Relaxed point defects in AgSbTe2 (R-3m)

Each is one defect in a periodic cell, named by the atoms that it adds and removes. Nearby atoms may have rearranged, and its site needn't be the most stable one. Unless it was free, the lattice is the bulk crystal's, which may come from another functional.

One interstitial H atom (Ag3HSb3Te6), relaxed in r2SCAN+rVV10 with the lattice free:
13
Lattice="0 -2.8738 7.204 12.8353 0 0 19.253 3.8707 -0.1628" pbc="T T T"
Ag 4.282 -0.035 0.104
Ag 19.239 3.738 0.088
Ag 27.832 3.738 0.088
Te 10.7 1.473 1.289
Te 14.965 1.324 1.786
Te 19.27 1.324 1.786
Sb 10.7 -1.191 3.503
Sb 2.174 -1.387 3.708
Sb 6.39 -1.387 3.708
H 17.118 1.382 4.507
Te 13.003 0.101 5.312
Te 21.232 0.101 5.312
Te 17.118 -0.616 5.821
